Relaxed structures from a DFT study of the intrinsic stacking fault on (111) in a random zinc-blende CdTe0.667Se0.333 alloy

They can include metastable forms and reference structures, such as a clean host or a free molecule. Learned potentials proposed many of the starting structures, and made any amorphous part.

The alloy (Cd72Se24Te48), relaxed in r2SCAN:
144
Lattice="13.6036 -7.854 0 0 15.7081 0 2.2673 1.309 22.2278" pbc="T T T"
Cd 6.906 1.237 0.423
Cd 2.151 1.365 0.394
Cd 11.286 1.382 0.372
Cd 4.429 5.113 0.397
Cd 9.147 5.149 0.369
Cd 0.129 5.15 0.405
Cd 6.796 9.136 0.412
Cd 11.437 9.134 0.428
Cd 9.097 -2.499 0.575
Cd 13.512 5.32 0.559
Cd 2.25 9.177 0.605
Cd 4.507 13.151 0.66
Te 13.606 -2.625 3.23
Te 2.227 1.232 3.233
Te 6.813 1.204 3.249
Te 11.386 1.327 3.201
Te 4.486 5.241 3.215
Te 9.121 5.21 3.195
Te 6.74 9.241 3.221
Se 8.987 -2.579 3.259
Se 13.681 5.22 3.257
Te 11.355 9.171 3.253
Se 2.256 9.252 3.276
Se 4.507 13.104 3.34
Cd 11.216 -1.359 4.079
Cd 11.476 6.473 4.116
Cd 6.822 6.573 4.112
Cd 2.237 6.718 4.128
Cd 4.421 10.558 4.142
Cd 9.055 10.589 4.109
Cd 4.522 2.577 4.168
Cd 9.071 2.581 4.208
Cd 13.681 2.685 4.163
Cd 13.632 -5.236 4.322
Cd 6.751 -1.438 4.275
Cd 2.278 14.292 4.252
Te 11.314 -1.314 6.91
Se 13.646 2.652 6.863
Te 11.447 6.525 6.929
Te 2.211 6.581 6.944
Te 6.806 6.586 6.943
Te 9.064 10.53 6.949
Se 13.653 -5.289 6.99
Se 6.727 -1.318 6.968
Te 4.502 2.529 6.997
Te 9.079 2.556 7.023
Te 4.487 10.566 6.982
Se 2.299 14.378 6.958
Cd 13.569 -2.754 7.832
Cd 11.518 1.362 7.836
Cd 13.761 5.149 7.8
Cd 11.419 9.217 7.811
Cd 8.937 -2.506 7.877
Cd 2.166 1.19 7.892
Cd 4.514 5.226 7.854
Cd 9.107 5.25 7.868
Cd 2.158 9.245 7.892
Cd 6.793 1.166 7.97
Cd 6.77 9.215 7.991
Cd 4.524 13.222 7.955
Se 2.324 1.246 10.585
Te 13.685 5.216 10.629
Te 11.371 9.173 10.639
Te 13.609 -2.674 10.665
Te 8.971 -2.582 10.699
Se 6.73 1.233 10.659
Te 11.331 1.317 10.674
Te 4.563 5.212 10.671
Te 9.021 5.248 10.684
Te 2.303 9.216 10.719
Se 6.744 9.235 10.674
Se 4.581 13.131 10.651
Cd 4.522 2.505 11.485
Cd 8.903 2.543 11.522
Cd 8.985 10.416 11.515
Cd 2.4 14.435 11.477
Cd 13.782 -5.349 11.571
Cd 2.279 6.537 11.629
Cd 11.37 6.519 11.581
Cd 6.781 6.721 11.585
Cd 4.615 10.6 11.607
Cd 11.321 -1.339 11.658
Cd 6.675 -1.246 11.655
Cd 13.596 2.623 11.747
Se 6.792 -1.326 14.33
Se 11.302 -1.277 14.33
Te 4.547 2.588 14.337
Se 4.523 10.503 14.308
Te 9.012 10.511 14.339
Te 2.349 14.334 14.298
Te 13.652 -5.216 14.39
Te 9.067 2.567 14.355
Se 13.625 2.573 14.399
Te 11.365 6.51 14.41
Te 6.78 6.613 14.415
Te 2.239 6.588 14.455
Cd 11.322 -3.803 15.183
Cd 9.039 -0.136 15.187
Cd 13.45 0.036 15.235
Cd 2.271 11.653 15.196
Cd 6.66 11.852 15.189
Cd 4.646 -0.064 15.293
Cd 11.446 3.82 15.286
Cd 13.688 7.824 15.316
Cd 4.516 8.021 15.347
Cd 6.803 3.941 15.371
Cd 9.095 7.888 15.399
Cd 2.32 3.931 15.468
Te 11.327 -3.937 18.011
Te 9.072 0.039 18.024
Se 6.74 4.004 18.049
Se 4.568 7.782 18.03
Te 2.292 11.746 18.036
Te 6.778 11.744 18.018
Te 13.633 -0.012 18.058
Te 4.526 0.07 18.104
Se 2.339 3.939 18.148
Te 11.335 3.918 18.118
Se 8.989 7.822 18.06
Te 13.618 7.866 18.134
Cd 13.695 -2.694 18.933
Cd 6.822 1.477 18.941
Cd 8.956 5.268 18.855
Cd 2.431 9.079 18.945
Cd 6.753 9.05 18.897
Cd 11.182 9.087 18.897
Cd 9.046 -2.593 19.017
Cd 4.537 5.252 18.959
Cd 11.364 1.275 19.147
Cd 2.253 1.437 19.117
Cd 13.64 5.222 19.133
Cd 4.547 13.117 19.056
Se 4.523 5.18 21.659
Te 9.065 5.192 21.685
Te 6.743 9.113 21.73
Te 11.373 9.133 21.716
Te 13.612 -2.601 21.761
Te 9.065 -2.546 21.84
Se 2.266 1.298 21.798
Se 11.386 1.314 21.817
Te 6.777 1.353 21.769
Se 13.663 5.252 21.807
Te 2.278 9.149 21.763
Te 4.49 13.14 21.882

The alloy (Cd72Se24Te48), relaxed in r2SCAN:
144
Lattice="13.6036 -7.854 0 0 15.7081 0 -2.2673 1.309 22.2258" pbc="T T T"
Cd 11.439 -6.588 0.428
Cd 6.902 1.245 0.413
Cd 2.141 1.364 0.396
Cd 11.295 1.386 0.375
Cd 0.129 5.146 0.428
Cd 4.423 5.113 0.388
Cd 9.158 5.157 0.371
Cd 6.798 9.14 0.426
Cd 9.105 -2.497 0.555
Cd 13.5 5.315 0.571
Cd 2.235 9.176 0.604
Cd 4.496 -2.557 0.658
Se 9.006 -2.583 3.236
Te 2.212 1.233 3.233
Te 6.81 1.217 3.237
Te 11.419 1.331 3.204
Te 4.471 5.241 3.206
Te 9.158 5.227 3.196
Te 6.751 9.239 3.236
Te 11.37 -6.56 3.256
Te 0.009 5.221 3.254
Se 2.233 9.253 3.276
Se 0.059 13.066 3.273
Se 4.492 13.101 3.337
Cd 9.086 -5.12 4.09
Cd 11.222 -1.353 4.081
Cd 6.827 6.546 4.072
Cd 2.237 6.732 4.148
Cd 4.405 10.544 4.12
Cd 6.761 -1.446 4.209
Cd 4.507 2.578 4.16
Cd 9.089 2.585 4.161
Cd 11.497 6.478 4.205
Cd 0.087 10.553 4.236
Cd 2.252 14.293 4.243
Cd 0.017 2.608 4.354
Te 9.115 -5.179 6.93
Se 6.747 -1.335 6.895
Te 11.309 -1.297 6.911
Te 6.808 6.53 6.899
Se 0.062 10.543 6.946
Se 2.241 14.385 6.947
Te 4.467 2.518 6.988
Se 0.027 2.558 7.025
Te 9.098 2.557 6.971
Te 11.468 6.528 7.03
Te 2.215 6.605 6.967
Te 4.454 10.544 6.955
Cd 4.506 -2.464 7.808
Cd 11.516 1.376 7.843
Cd -0.036 5.107 7.807
Cd 6.788 9.194 7.82
Cd 11.42 -6.488 7.939
Cd 8.935 -2.514 7.867
Cd 2.148 1.179 7.929
Cd 6.803 1.159 7.853
Cd 4.509 5.213 7.857
Cd 9.099 5.222 7.879
Cd 2.155 9.245 7.997
Cd 0.171 13.017 7.977
Se 11.424 -6.572 10.622
Te 4.46 -2.572 10.645
Se 2.165 1.227 10.628
Te 0.021 5.195 10.634
Te 6.825 9.174 10.647
Te 9.053 -2.621 10.686
Te 6.755 1.284 10.689
Te 11.429 1.366 10.686
Te 4.475 5.233 10.675
Te 9.127 5.246 10.696
Se 2.202 9.235 10.676
Se 0.082 13.079 10.667
Cd 11.504 6.583 11.434
Cd 9.241 -5.32 11.536
Cd 0.008 2.523 11.542
Cd 4.333 2.53 11.517
Cd 4.442 10.436 11.496
Cd 11.366 -1.303 11.618
Cd 6.795 6.531 11.62
Cd 2.232 6.709 11.558
Cd 2.165 14.454 11.632
Cd 6.76 -1.343 11.727
Cd 9.07 2.596 11.667
Cd 0.099 10.579 11.68
Te 4.524 2.569 14.35
Se 9.09 2.562 14.342
Te 11.426 6.479 14.269
Te 4.471 10.521 14.325
Se 2.264 14.385 14.313
Te 9.115 -5.21 14.366
Se 6.76 -1.28 14.379
Te 11.313 -1.264 14.445
Te 0.022 2.593 14.376
Te 6.817 6.514 14.438
Te 2.24 6.614 14.396
Se -0.01 10.503 14.358
Cd 6.786 -3.818 15.194
Cd 4.493 -0.126 15.205
Cd 8.925 0.044 15.23
Cd 11.317 3.803 15.182
Cd 2.134 11.866 15.201
Cd 6.921 3.806 15.261
Cd 9.164 7.828 15.29
Cd 0.113 15.632 15.289
Cd 2.28 3.956 15.387
Cd 4.541 7.901 15.398
Cd -0.016 8.01 15.362
Cd 11.378 -3.919 15.466
Te 4.538 0.044 18.038
Te 11.357 3.89 18.024
Se 0.039 7.78 18.04
Te 2.246 11.749 18.028
Te 6.795 11.77 18.019
Se 11.409 -3.918 18.146
Te 9.103 -0.013 18.054
Te -0.005 0.066 18.099
Te 6.805 3.916 18.098
Se 2.213 4.01 18.062
Se 4.451 7.828 18.059
Te 9.087 7.867 18.114
Cd 9.166 -2.694 18.936
Cd 11.501 1.225 18.941
Cd 2.284 1.48 18.945
Cd 4.435 5.273 18.854
Cd 2.221 9.055 18.907
Cd 6.652 9.083 18.89
Cd 4.514 -2.591 19.025
Cd 0.001 5.249 18.962
Cd 11.323 -6.422 19.109
Cd 6.838 1.282 19.147
Cd 9.105 5.224 19.119
Cd 0.005 13.115 19.056
Se -0.019 5.178 21.66
Te 4.536 5.203 21.685
Te 2.206 9.12 21.74
Te 6.835 9.137 21.71
Te 9.085 -2.61 21.764
Te 4.527 -2.543 21.846
Se 6.855 1.322 21.817
Te 11.343 1.284 21.759
Te 2.236 1.356 21.771
Se 9.127 5.25 21.795
Se 11.334 9.141 21.791
Te -0.057 13.14 21.882

The alloy (Cd72Se24Te48), relaxed in r2SCAN:
144
Lattice="13.6036 -7.854 0 0 15.7081 0 0 -2.618 22.227" pbc="T T T"
Cd 11.437 -6.587 0.412
Cd 6.903 1.234 0.425
Cd 2.147 1.359 0.401
Cd 11.296 1.383 0.378
Cd 4.424 5.124 0.377
Cd 0.133 5.157 0.417
Cd 9.149 5.161 0.371
Cd 6.792 9.129 0.435
Cd 4.506 -2.564 0.646
Cd 9.099 -2.495 0.554
Cd 13.507 5.31 0.566
Cd 2.239 9.168 0.62
Te 11.357 -6.554 3.236
Se 8.992 -2.572 3.236
Te 2.224 1.232 3.239
Te 6.807 1.204 3.25
Te 11.419 1.329 3.208
Te 9.134 5.237 3.197
Te 0.018 5.251 3.242
Te 4.475 5.268 3.195
Te 6.736 9.228 3.245
Se 4.502 -2.611 3.326
Se 2.242 9.242 3.294
Se 0.069 13.057 3.267
Cd 9.066 -5.112 4.064
Cd 11.218 -1.36 4.08
Cd 4.518 2.613 4.137
Cd 9.087 2.591 4.148
Cd 6.815 6.548 4.136
Cd 4.404 10.554 4.136
Cd 2.267 -1.429 4.234
Cd 11.495 6.472 4.158
Cd 2.25 6.724 4.193
Cd 0.094 10.543 4.24
Cd 6.749 -1.454 4.252
Cd 0.01 2.632 4.293
Te 9.084 -5.171 6.901
Se 6.722 -1.355 6.945
Se 2.278 -1.348 6.937
Te 11.311 -1.333 6.911
Se 0.083 10.517 6.949
Se 0.015 2.593 6.959
Te 4.485 2.583 6.961
Te 9.104 2.565 6.955
Te 6.785 6.53 6.969
Te 11.469 6.527 6.978
Te 2.231 6.581 7.019
Te 4.456 10.555 6.974
Cd 11.414 -6.474 7.832
Cd 2.149 1.198 7.764
Cd 6.791 1.173 7.802
Cd 11.513 1.351 7.792
Cd 13.571 -2.75 7.867
Cd 4.499 -2.492 7.934
Cd 8.937 -2.525 7.892
Cd 9.118 5.232 7.872
Cd 6.785 9.211 7.858
Cd 0.165 13.02 7.915
Cd 4.504 5.219 8.023
Cd 2.185 9.226 8.022
Se 4.46 -2.638 10.63
Te 2.267 1.269 10.599
Te 6.751 1.295 10.633
Te 11.431 1.319 10.628
Se 0.12 13.038 10.602
Te 11.349 -6.561 10.664
Te 8.993 -2.597 10.716
Te 0.046 5.25 10.702
Te 9.11 5.243 10.688
Se 4.48 5.284 10.698
Se 2.302 9.183 10.701
Te 6.719 9.18 10.687
Cd 2.28 -1.389 11.54
Cd 4.499 2.747 11.541
Cd 6.713 6.481 11.538
Cd 11.547 6.453 11.523
Cd 0.139 10.524 11.512
Cd 6.595 -1.355 11.598
Cd 9.088 2.572 11.576
Cd 2.342 6.641 11.621
Cd 4.422 10.562 11.586
Cd 9.043 -5.264 11.669
Cd 11.328 -1.306 11.671
Cd 0.029 2.596 11.669
Se 9.034 -5.203 14.338
Se 11.357 -1.358 14.345
Se 2.253 6.572 14.318
Te 0.077 10.411 14.323
Se 4.529 10.465 14.282
Te 6.79 -1.354 14.409
Te 2.286 -1.333 14.375
Te 9.088 2.574 14.405
Te 4.507 2.674 14.381
Te 6.741 6.585 14.357
Te 11.391 6.571 14.357
Te 13.583 -5.198 14.481
Cd 6.765 -4.073 15.193
Cd 11.185 -3.88 15.224
Cd 13.592 -0.137 15.185
Cd 4.387 7.945 15.173
Cd 9.064 7.974 15.177
Cd 9.199 -0.113 15.283
Cd 11.405 3.909 15.304
Cd 2.393 11.708 15.291
Cd 4.531 0.033 15.408
Cd 6.814 3.95 15.388
Cd 2.263 4.09 15.351
Cd 0.04 -0.004 15.485
Te 6.807 -3.89 18.03
Se 2.308 3.856 18.032
Te 0.02 7.821 18.027
Te 4.508 7.827 18.006
Te 9.066 7.848 18.006
Te 11.367 -3.934 18.05
Te 9.073 -0.006 18.115
Se 4.475 0.085 18.078
Se 6.716 3.896 18.052
Te 11.346 3.944 18.126
Te 2.264 11.847 18.102
Se 0.07 0.01 18.161
Cd 11.429 -6.614 18.939
Cd 4.557 -2.451 18.945
Cd 6.699 1.347 18.865
Cd 4.488 5.136 18.891
Cd 0.166 5.154 18.934
Cd 8.909 5.163 18.886
Cd 2.265 1.328 18.969
Cd 6.78 9.183 19.017
Cd 9.1 -2.647 19.147
Cd 11.375 1.301 19.131
Cd 13.591 5.356 19.113
Cd 2.275 9.186 19.058
Se 2.25 1.249 21.666
Te 6.8 1.267 21.694
Te 4.47 5.198 21.725
Te 9.096 5.211 21.705
Te 6.8 -6.484 21.84
Te 11.353 -6.531 21.766
Te 4.507 -2.577 21.771
Se 9.123 -2.605 21.817
Se 11.391 1.325 21.806
Te 0.01 5.219 21.752
Se 0.002 13.066 21.795
Te 2.217 9.203 21.885

The alloy (Cd72Se24Te48), relaxed in r2SCAN:
144
Lattice="13.6036 -7.854 0 0 15.7081 0 -2.2673 1.309 22.226" pbc="T T T"
Cd 11.441 -6.582 0.403
Cd 6.911 1.236 0.403
Cd 2.145 1.354 0.402
Cd 11.297 1.385 0.361
Cd 0.129 5.149 0.42
Cd 4.429 5.103 0.389
Cd 9.153 5.162 0.387
Cd 6.789 9.13 0.437
Cd 9.106 -2.485 0.549
Cd 13.508 5.324 0.561
Cd 2.238 9.169 0.604
Cd 4.495 -2.561 0.683
Te 11.365 -6.546 3.228
Se 8.998 -2.565 3.231
Te 2.224 1.215 3.241
Te 6.825 1.2 3.228
Te 11.408 1.332 3.191
Te 0.007 5.23 3.246
Te 4.479 5.225 3.207
Te 9.137 5.237 3.214
Te 6.729 9.233 3.246
Se 2.235 9.246 3.275
Se 0.071 13.082 3.262
Se 4.49 13.093 3.362
Cd 9.071 -5.11 4.041
Cd 11.22 -1.349 4.08
Cd 4.529 2.558 4.148
Cd 6.805 6.552 4.114
Cd 2.25 6.72 4.135
Cd 6.753 -1.448 4.238
Cd 9.086 2.589 4.16
Cd 11.496 6.49 4.163
Cd 4.393 10.54 4.155
Cd 0.079 10.561 4.187
Cd 0.024 2.61 4.314
Cd 2.262 14.283 4.284
Te 9.098 -5.162 6.869
Se 6.726 -1.327 6.925
Te 11.319 -1.295 6.907
Te 6.781 6.545 6.943
Se 0.058 10.55 6.886
Se 0.037 2.547 6.978
Te 4.51 2.493 6.969
Te 9.101 2.558 6.967
Te 11.471 6.545 6.979
Te 2.234 6.585 6.95
Te 4.439 10.544 6.991
Se 2.266 14.36 6.994
Cd 11.486 -3.972 7.809
Cd 6.796 -3.828 7.826
Cd 11.457 3.844 7.844
Cd 2.188 3.884 7.794
Cd 9.11 7.88 7.8
Cd -0.037 8.046 7.804
Cd 4.504 -0.187 7.926
Cd 8.92 -0.123 7.865
Cd 0.174 0.043 7.942
Cd 6.797 3.889 7.889
Cd 4.522 7.889 7.985
Cd 2.127 11.864 7.987
Te 11.4 -3.956 10.63
Se 4.461 -0.1 10.632
Se 0.126 -0.015 10.635
Te 2.285 3.896 10.621
Te 0.056 7.933 10.644
Te 9.073 7.87 10.628
Te 6.717 11.804 10.65
Te 9.001 -0.024 10.701
Te 6.775 3.924 10.706
Te 11.42 3.929 10.673
Se 4.512 7.887 10.657
Se 2.221 11.831 10.677
Cd 4.516 2.427 11.515
Cd 11.482 6.641 11.464
Cd 4.379 10.435 11.462
Cd 9.057 -5.188 11.585
Cd 11.379 -1.304 11.602
Cd 0.043 2.489 11.594
Cd 2.367 6.567 11.554
Cd 6.694 6.631 11.567
Cd 2.271 14.368 11.581
Cd 6.642 -1.266 11.66
Cd 9.102 2.644 11.666
Cd 0.117 10.537 11.731
Se 6.735 -1.256 14.328
Se 9.104 2.58 14.343
Te 11.407 6.493 14.296
Te 4.456 10.51 14.302
Se 2.282 14.363 14.278
Te 9.072 -5.165 14.411
Te 11.315 -1.263 14.432
Te 0.025 2.585 14.419
Te 4.561 2.55 14.355
Te 6.804 6.538 14.395
Te 2.266 6.574 14.394
Se -0.009 10.486 14.401
Cd 6.733 -3.778 15.198
Cd 4.484 -0.135 15.223
Cd 8.914 0.048 15.189
Cd 6.935 3.833 15.248
Cd 11.324 3.811 15.201
Cd 2.14 11.86 15.209
Cd 9.137 7.856 15.285
Cd 0.131 15.607 15.273
Cd 2.308 3.926 15.398
Cd 4.539 7.901 15.406
Cd 0.003 7.977 15.354
Cd 11.373 -3.909 15.47
Te 4.531 0.04 18.049
Te 9.099 -0.011 18.02
Te 11.352 3.895 18.041
Se 0.041 7.768 18.035
Te 2.244 11.749 18.035
Te 6.773 11.787 18.023
Se 11.404 -3.912 18.149
Te -0.002 0.056 18.089
Te 6.81 3.932 18.086
Se 2.22 4.002 18.072
Se 4.448 7.831 18.062
Te 9.075 7.877 18.112
Cd 9.156 -2.686 18.923
Cd 11.497 1.218 18.923
Cd 4.437 5.275 18.856
Cd 2.214 9.054 18.906
Cd 6.644 9.097 18.892
Cd 2.277 1.474 18.956
Cd 0.004 5.241 18.967
Cd 11.325 -6.424 19.091
Cd 4.5 -2.587 19.054
Cd 6.842 1.29 19.119
Cd 9.101 5.238 19.13
Cd 0.004 13.114 19.065
Te 11.346 1.283 21.745
Se -0.016 5.17 21.666
Te 4.543 5.198 21.686
Te 2.204 9.109 21.738
Te 6.829 9.138 21.712
Te 9.083 -2.601 21.751
Te 2.239 1.345 21.781
Se 6.862 1.324 21.791
Se 9.125 5.259 21.805
Se 11.339 9.144 21.776
Te 4.524 -2.547 21.871
Te -0.051 13.136 21.89

The alloy (Cd72Se24Te48), relaxed in r2SCAN:
144
Lattice="13.6036 -7.854 0 0 15.7081 0 0 -2.618 22.2264" pbc="T T T"
Cd 11.435 -6.576 0.402
Cd 6.911 1.237 0.403
Cd 2.143 1.359 0.405
Cd 11.294 1.385 0.358
Cd 4.433 5.115 0.391
Cd 0.13 5.153 0.434
Cd 9.148 5.167 0.389
Cd 6.791 9.137 0.426
Cd 9.099 -2.489 0.548
Cd 13.506 5.318 0.565
Cd 2.241 9.173 0.597
Cd 4.497 -2.568 0.678
Te 11.369 -6.535 3.227
Se 8.999 -2.57 3.23
Te 2.213 1.218 3.243
Te 6.819 1.193 3.228
Te 11.408 1.326 3.189
Te 4.489 5.236 3.209
Te 9.126 5.24 3.216
Te 6.741 9.235 3.237
Te 0.018 5.232 3.258
Se 2.238 9.244 3.271
Se 0.066 13.072 3.263
Se 4.491 -2.623 3.357
Cd 9.076 -5.11 4.059
Cd 11.222 -1.357 4.075
Cd 4.523 2.565 4.132
Cd 9.082 2.586 4.146
Cd 11.491 6.496 4.139
Cd 6.806 6.566 4.141
Cd 2.262 6.723 4.145
Cd 4.402 10.53 4.144
Cd 6.753 -1.457 4.237
Cd 0.08 10.55 4.194
Cd 2.26 -1.429 4.267
Cd 0.022 2.617 4.337
Te 9.099 -5.16 6.89
Se 6.731 -1.347 6.923
Te 11.326 -1.316 6.903
Se 0.064 10.534 6.892
Se 2.262 -1.346 6.973
Te 4.492 2.51 6.95
Se 0.027 2.569 7.002
Te 9.096 2.559 6.951
Te 2.247 6.585 6.963
Te 6.766 6.571 6.972
Te 11.458 6.566 6.952
Te 4.453 10.52 6.98
Cd 8.933 -0.129 7.832
Cd 13.567 0.165 7.811
Cd 2.182 3.894 7.832
Cd 11.456 3.866 7.79
Cd 9.11 7.885 7.833
Cd 11.469 -3.973 7.878
Cd 6.788 -3.847 7.851
Cd 4.509 -0.174 7.872
Cd 0.165 0.049 7.911
Cd 6.786 3.896 7.854
Cd 2.156 11.859 7.947
Cd 4.5 7.896 8.063
Se 4.467 -0.073 10.571
Se 0.117 -0.015 10.6
Te 11.416 3.974 10.614
Se 2.287 11.836 10.632
Te 11.383 -3.967 10.706
Te 6.707 -3.922 10.68
Te 9.016 -0.028 10.663
Te 2.284 3.899 10.664
Te 6.759 3.916 10.67
Te 0.047 7.885 10.652
Se 4.473 7.895 10.74
Te 9.078 7.87 10.664
Cd 2.282 -1.323 11.496
Cd 4.524 2.418 11.537
Cd 6.688 6.608 11.541
Cd 11.503 6.652 11.516
Cd 0.136 10.56 11.546
Cd 6.632 -1.244 11.592
Cd 0.053 2.456 11.616
Cd 9.112 2.653 11.576
Cd 4.387 10.444 11.589
Cd 9.029 -5.2 11.661
Cd 11.352 -1.296 11.66
Cd 2.34 6.548 11.669
Se 9.021 -5.181 14.334
Se 11.362 -1.353 14.338
Te 2.292 -1.316 14.345
Se 4.516 10.435 14.286
Te 13.578 -5.23 14.437
Te 6.8 -1.325 14.408
Te 4.52 2.611 14.381
Te 9.108 2.601 14.405
Se 2.244 6.535 14.359
Te 6.737 6.608 14.364
Te 11.378 6.621 14.357
Te 0.076 10.408 14.354
Cd 6.744 -4.054 15.164
Cd 11.195 -3.883 15.195
Cd 13.592 -0.146 15.205
Cd 4.372 7.927 15.202
Cd 9.051 8.006 15.2
Cd 9.212 -0.092 15.278
Cd 2.265 4.032 15.33
Cd 11.416 3.953 15.295
Cd 2.397 11.724 15.267
Cd 6.809 3.952 15.355
Cd 0.051 -0.008 15.496
Cd 4.532 0.003 15.462
Te 6.803 -3.887 18.01
Te 11.376 -3.937 18.024
Se 2.309 3.838 18.019
Se 6.713 3.897 18.027
Te 0.017 7.817 18.044
Te 4.504 7.821 18.029
Te 9.058 7.854 18.023
Te 9.08 0.001 18.109
Se 4.477 0.069 18.117
Te 11.344 3.957 18.119
Te 2.266 11.854 18.085
Se 0.074 0.009 18.165
Cd 11.431 -6.61 18.93
Cd 6.705 1.354 18.857
Cd 0.172 5.142 18.931
Cd 4.485 5.121 18.89
Cd 8.899 5.161 18.883
Cd 4.558 -2.473 18.968
Cd 2.265 1.325 18.985
Cd 6.772 9.196 19.022
Cd 9.105 -2.651 19.117
Cd 11.374 1.315 19.131
Cd 13.594 5.354 19.112
Cd 2.271 9.198 19.053
Se 2.251 1.251 21.68
Te 6.808 1.274 21.688
Te 0.01 5.211 21.749
Te 4.473 5.188 21.725
Te 9.095 5.213 21.704
Te 6.791 -6.471 21.846
Te 11.353 -6.521 21.757
Te 4.504 -2.583 21.789
Se 9.126 -2.606 21.789
Se 11.388 1.334 21.807
Se -0.001 13.071 21.79
Te 2.215 9.213 21.881

The alloy (Cd72Se24Te48), relaxed in r2SCAN:
144
Lattice="13.6036 -7.854 0 0 15.7081 0 2.2673 1.309 22.2266" pbc="T T T"
Cd 6.908 1.233 0.396
Cd 2.147 1.353 0.403
Cd 11.288 1.381 0.373
Cd 0.133 5.148 0.432
Cd 4.425 5.109 0.382
Cd 9.142 5.161 0.391
Cd 6.788 9.139 0.427
Cd 11.431 9.13 0.406
Cd 9.098 -2.492 0.54
Cd 13.51 5.324 0.567
Cd 2.242 9.167 0.602
Cd 4.499 13.149 0.678
Se 9.002 -2.569 3.225
Te 2.221 1.212 3.242
Te 6.828 1.196 3.222
Te 11.406 1.33 3.201
Te 4.478 5.233 3.201
Te 9.127 5.235 3.217
Te 6.739 9.241 3.236
Te 11.361 9.169 3.23
Te 13.621 -2.62 3.257
Se 13.679 5.224 3.266
Se 2.24 9.245 3.274
Se 4.493 13.094 3.358
Cd 11.222 -1.355 4.079
Cd 4.531 2.562 4.126
Cd 11.493 6.49 4.139
Cd 6.799 6.563 4.114
Cd 4.401 10.539 4.14
Cd 9.072 10.603 4.066
Cd 6.758 -1.453 4.234
Cd 9.082 2.587 4.168
Cd 13.686 2.701 4.189
Cd 2.258 6.726 4.154
Cd 13.627 -5.242 4.316
Cd 2.265 14.28 4.291
Se 6.732 -1.342 6.92
Te 11.32 -1.302 6.908
Te 4.505 2.498 6.945
Se 13.664 2.684 6.888
Te 6.763 6.562 6.943
Te 9.09 10.553 6.896
Se 13.631 -5.295 6.98
Te 9.098 2.557 6.974
Te 2.24 6.595 6.971
Te 11.462 6.551 6.953
Te 4.446 10.531 6.976
Se 2.267 14.353 7
Cd 11.48 -3.966 7.846
Cd 13.558 0.182 7.825
Cd 2.188 3.886 7.785
Cd 11.463 3.857 7.82
Cd 9.106 7.874 7.795
Cd 4.518 -0.18 7.896
Cd 8.922 -0.133 7.86
Cd 6.785 3.902 7.862
Cd 13.764 7.901 7.913
Cd 6.774 11.874 7.857
Cd 4.518 7.903 8.036
Cd 2.144 11.841 7.975
Se 4.495 -0.082 10.598
Te 2.295 3.891 10.611
Te 11.437 3.959 10.647
Te 9.073 7.847 10.624
Se 13.709 7.842 10.601
Te 11.394 -3.951 10.669
Te 8.993 -0.027 10.695
Te 13.648 0.061 10.667
Te 6.76 3.942 10.678
Se 4.512 7.907 10.713
Se 2.26 11.795 10.662
Te 6.681 11.798 10.686
Cd 2.283 14.368 11.44
Cd 4.526 2.43 11.521
Cd 11.484 6.651 11.512
Cd 13.665 -5.375 11.585
Cd 11.353 -1.29 11.649
Cd 9.103 2.668 11.58
Cd 2.37 6.551 11.566
Cd 6.698 6.625 11.592
Cd 4.38 10.428 11.621
Cd 9.032 10.497 11.552
Cd 6.641 -1.264 11.685
Cd 13.728 2.697 11.686
Se 11.306 -1.26 14.325
Se 4.465 10.457 14.324
Te 2.318 14.321 14.274
Te 13.619 -5.214 14.406
Se 6.783 -1.33 14.354
Te 4.562 2.576 14.368
Te 9.115 2.596 14.406
Se 13.655 2.586 14.351
Te 11.378 6.542 14.353
Te 2.25 6.571 14.402
Te 6.77 6.598 14.424
Te 9.01 10.54 14.373
Cd 11.316 -3.772 15.219
Cd 9.04 -0.125 15.182
Cd 13.475 0.048 15.188
Cd 2.259 11.66 15.236
Cd 6.612 11.832 15.161
Cd 4.616 -0.085 15.289
Cd 11.505 3.862 15.27
Cd 13.684 7.828 15.333
Cd 2.313 3.922 15.444
Cd 6.818 3.936 15.394
Cd 9.099 7.892 15.366
Cd 4.499 7.987 15.375
Te 11.326 -3.922 18.039
Te 9.073 0.041 18.022
Te 13.644 -0.007 18.019
Se 4.569 7.772 18.049
Se 8.99 7.821 18.034
Te 6.765 11.741 18.001
Te 4.519 0.06 18.101
Se 2.338 3.942 18.13
Te 11.355 3.938 18.103
Se 6.747 4.001 18.069
Te 13.615 7.873 18.145
Te 2.288 11.752 18.064
Cd 8.968 5.273 18.85
Cd 13.707 -2.679 18.929
Cd 6.817 1.467 18.939
Cd 2.428 9.074 18.945
Cd 6.761 9.052 18.89
Cd 11.171 9.091 18.89
Cd 9.025 -2.591 19.017
Cd 4.534 5.24 18.967
Cd 11.377 1.285 19.112
Cd 2.256 1.445 19.109
Cd 4.552 13.115 19.072
Cd 13.641 5.235 19.159
Se 4.515 5.169 21.666
Te 9.07 5.197 21.681
Te 6.741 9.113 21.725
Te 11.359 9.136 21.711
Te 13.622 -2.597 21.756
Te 9.053 -2.545 21.842
Se 2.265 1.294 21.789
Te 6.771 1.344 21.769
Se 11.394 1.32 21.786
Se 13.656 5.258 21.829
Te 2.272 9.137 21.762
Te 4.486 13.136 21.894
